Relaxed surfaces of Gd2Sc3Rb5O10 (C2/m)

Miller indices refer to the conventional cell with roughly a = 5.8 Å, b = 16.8 Å, c = 6.7 Å, beta = 106.8°. A slab's termination, or an adsorbate's site, needn't be the most stable one. Unless it was free, the lattice is the bulk crystal's, which may come from another functional.

A (151) slab (10 Gd, 50 O, 25 Rb and 15 Sc atoms), relaxed in r2SCAN+rVV10:
100
Lattice="10.0622 0 0 1.1201 12.5001 0 0 0 26.4968" pbc="T T F"
Rb 6.225 7.982 7.824
Rb 9.643 0.382 7.861
Rb 1.726 2.959 7.867
Rb 3.955 5.449 7.932
Rb 8.382 10.482 7.991
O 6.505 0.69 8.073
O 0.98 5.758 8.125
O 3.384 8.426 8.118
O 8.966 3.385 8.208
Gd 6.747 2.926 8.318
O 5.496 10.841 8.291
O 2.336 0.142 8.449
O 6.823 5.272 8.443
Gd 1.156 8.002 8.377
Sc 4.507 0.414 8.521
Sc 9.034 5.453 8.517
Sc 3.467 10.449 8.525
O 4.44 2.663 8.597
O 8.927 7.659 8.615
O 1.229 10.314 8.617
O 4.487 0.587 10.536
O 6.609 2.987 10.507
O 8.978 5.584 10.529
O 3.279 10.453 10.533
O 1.045 8.089 10.562
Rb 7.316 0.202 10.703
Gd 2.176 0.277 10.739
Sc 4.432 2.797 10.734
Rb 1.72 5.234 10.742
Rb 3.97 7.721 10.739
Sc 8.913 7.783 10.739
Rb 9.534 2.713 10.76
Gd 6.661 5.315 10.76
Rb 6.207 10.203 10.791
Sc 1.086 10.283 10.753
O 9.033 9.914 10.896
O 2.316 2.55 10.952
O 4.43 4.925 11.034
O 6.8 7.571 11.081
O 11.134 12.421 11.055
O 4.497 2.857 12.92
O 8.857 7.692 12.92
O 1.14 10.342 12.933
O 2.131 0.235 13.045
O 6.61 5.341 13.071
Sc 0 0 13.248
Rb 5.031 0 13.248
Rb 7.269 2.511 13.233
Sc 4.469 5 13.241
Rb 1.687 7.492 13.224
Gd 8.947 9.96 13.215
Gd 2.236 2.54 13.282
Rb 9.496 5.008 13.272
Sc 6.713 7.5 13.255
Rb 3.914 9.989 13.263
O 4.572 7.16 13.425
O 9.052 12.265 13.451
O 10.043 2.158 13.564
O 2.326 4.808 13.577
O 6.685 9.643 13.577
O 0.049 0.079 15.441
O 4.383 4.929 15.416
O 6.752 7.575 15.463
O 8.867 9.95 15.544
O 2.15 2.586 15.601
Sc 10.096 2.217 15.743
Rb 4.976 2.297 15.705
Gd 4.521 7.185 15.737
Rb 1.648 9.787 15.736
Sc 2.27 4.717 15.757
Rb 7.213 4.779 15.757
Rb 9.463 7.266 15.754
Sc 6.751 9.703 15.763
Gd 9.007 12.223 15.757
Rb 3.867 12.297 15.793
O 10.137 4.411 15.934
O 7.904 2.047 15.964
O 2.205 6.916 15.967
O 4.574 9.514 15.99
O 6.696 11.913 15.961
O 9.953 2.186 17.88
O 2.255 4.841 17.881
O 6.742 9.837 17.9
Sc 7.715 2.051 17.971
Sc 2.149 7.048 17.98
Sc 6.676 12.086 17.975
O 8.847 12.359 18.048
Gd 10.026 4.498 18.119
O 4.36 7.228 18.054
O 5.686 1.66 18.206
Gd 4.436 9.575 18.179
O 2.217 9.115 18.289
O 7.798 4.074 18.378
O 10.202 6.742 18.371
O 4.678 11.81 18.424
Rb 2.8 2.018 18.505
Rb 7.228 7.051 18.564
Rb 9.456 9.541 18.63
Rb 1.539 12.118 18.635
Rb 4.957 4.518 18.672

A (10-1) slab (10 Gd, 50 O, 25 Rb and 15 Sc atoms), relaxed in r2SCAN+rVV10:
100
Lattice="7.5052 0 0 0 16.7556 0 0 0 26.4898" pbc="T T F"
Rb 2.195 5.059 7.822
Rb 2.183 8.378 7.832
Rb 2.195 11.696 7.821
Rb 2.142 1.708 7.979
Rb 2.142 15.047 7.979
O 4.493 0 8.131
O 4.605 3.563 8.111
O 4.605 13.192 8.111
O 4.643 6.744 8.203
O 4.644 10.011 8.202
Gd 5.932 1.749 8.367
Gd 5.932 15.007 8.367
Sc 5.917 5.103 8.506
O 7.384 6.729 8.464
Sc 5.894 8.378 8.49
O 7.384 10.026 8.464
Sc 5.917 11.653 8.506
O 7.486 0 8.557
O 7.461 3.489 8.606
O 7.461 13.266 8.606
O 6.106 1.682 10.542
O 6.041 4.944 10.52
O 5.994 8.378 10.511
O 6.041 11.811 10.52
O 6.106 15.074 10.542
Sc 0.034 0 10.718
Rb 3.706 0 10.749
Sc 0.05 3.352 10.737
Rb 3.693 3.354 10.724
Rb 3.691 6.678 10.747
Rb 3.691 10.077 10.747
Sc 0.05 13.404 10.737
Rb 3.693 13.401 10.724
Gd 0.082 6.667 10.756
Gd 0.082 10.089 10.756
O 1.396 1.665 10.901
O 1.396 15.09 10.901
O 1.482 4.898 11.068
O 1.551 8.378 11.09
O 1.482 11.858 11.068
O 7.49 0 12.877
O 0.043 3.453 12.927
O 0.043 13.303 12.927
O 0.124 6.702 13.058
O 0.124 10.054 13.058
Gd 1.502 1.717 13.245
Rb 5.255 1.708 13.245
Sc 1.502 5.025 13.245
Rb 5.255 5.033 13.245
Sc 1.502 8.378 13.245
Rb 5.255 8.378 13.245
Sc 1.502 11.731 13.245
Rb 5.255 11.722 13.245
Gd 1.502 15.038 13.245
Rb 5.255 15.047 13.245
O 2.88 6.702 13.432
O 2.88 10.054 13.432
O 3.02 0 13.613
O 2.961 3.453 13.563
O 2.961 13.303 13.563
O 1.522 4.898 15.422
O 1.454 8.378 15.4
O 1.522 11.858 15.422
O 1.608 1.665 15.589
O 1.608 15.09 15.589
Rb 6.803 0 15.741
Gd 2.922 6.667 15.734
Rb 6.819 6.678 15.743
Gd 2.922 10.089 15.734
Rb 6.819 10.077 15.743
Sc 2.97 0 15.772
Sc 2.954 3.352 15.753
Rb 6.816 3.354 15.766
Sc 2.954 13.404 15.753
Rb 6.816 13.401 15.766
O 4.403 1.682 15.947
O 4.404 15.074 15.947
O 4.468 4.944 15.97
O 4.515 8.378 15.979
O 4.469 11.811 15.97
O 3.024 0 17.933
O 3.048 3.489 17.884
O 3.048 13.266 17.884
Sc 4.593 5.103 17.984
O 3.126 6.729 18.025
Sc 4.615 8.378 18
O 3.126 10.026 18.026
Sc 4.593 11.653 17.984
Gd 4.577 1.749 18.123
Gd 4.577 15.007 18.123
O 5.866 6.744 18.287
O 5.866 10.011 18.288
O 6.016 0 18.359
O 5.904 3.563 18.379
O 5.904 13.192 18.379
Rb 0.862 1.708 18.511
Rb 0.862 15.047 18.51
Rb 0.809 5.059 18.668
Rb 0.821 8.378 18.657
Rb 0.809 11.696 18.668

A (11-1) slab (6 Gd, 30 O, 15 Rb and 9 Sc atoms), relaxed in r2SCAN+rVV10 with the first 22 atoms held:
60
Lattice="7.5052 0 0 -1.5021 8.7393 0 0 0 29.8686" pbc="T T F"
O 0.108 5.773 12.38
O 2.897 5.672 12.719
Sc 1.502 7.323 13.025
Rb 5.255 7.323 13.025
O 1.61 0.235 13.331
O 4.399 0.134 13.67
Sc 3.004 1.788 13.976
Rb 6.757 1.798 13.979
O 1.531 3.377 14.126
O 4.477 3.202 14.718
Rb -0.748 4.987 14.926
Gd 3.004 4.965 14.92
O 1.479 6.706 15.103
O 4.529 6.524 15.716
Rb -0.748 8.243 15.893
Gd 3.004 8.265 15.9
O 3.034 1.289 16.101
O 5.979 1.114 16.693
Rb 0.754 2.692 16.84
Sc 4.506 2.703 16.843
O 3.112 4.356 17.149
O 5.901 4.256 17.489
Rb 3.49 0.03 7.738
O -0.264 7.469 8.007
Sc 0.105 0.244 8.565
O 6.135 1.629 8.564
Rb 3.726 3.318 8.696
O 1.439 1.643 8.972
Sc -0.103 3.171 9.488
O 6.033 4.633 9.587
O 1.407 4.594 9.948
Gd -0.073 6.363 9.985
Rb 3.619 6.351 10.051
O 5.931 8.18 10.4
O 1.508 7.907 10.919
Rb 5.157 0.952 11.073
Gd 1.613 0.939 11.205
O 0.023 2.654 11.418
O 2.978 2.539 11.951
Rb 5.206 4.118 12.108
Sc 1.487 4.171 12.094
Rb 0.806 5.913 17.731
Sc 4.524 5.87 17.783
O 3.12 7.562 18.097
O 5.921 7.463 18.435
Sc 5.926 0.379 18.668
Rb 2.353 0.368 18.799
O 4.553 1.985 18.903
O -0.017 1.772 19.376
Rb 2.381 3.607 19.832
Gd 6.064 3.612 19.783
O 4.546 5.339 19.89
O 0.087 5.258 20.191
Gd 6.132 6.857 20.513
O 4.48 8.535 20.793
Rb 2.371 6.769 20.99
Sc -0.155 1.143 21.261
O -0.085 8.612 21.414
O 6.257 2.652 21.826
Rb 3.982 1.299 22.129
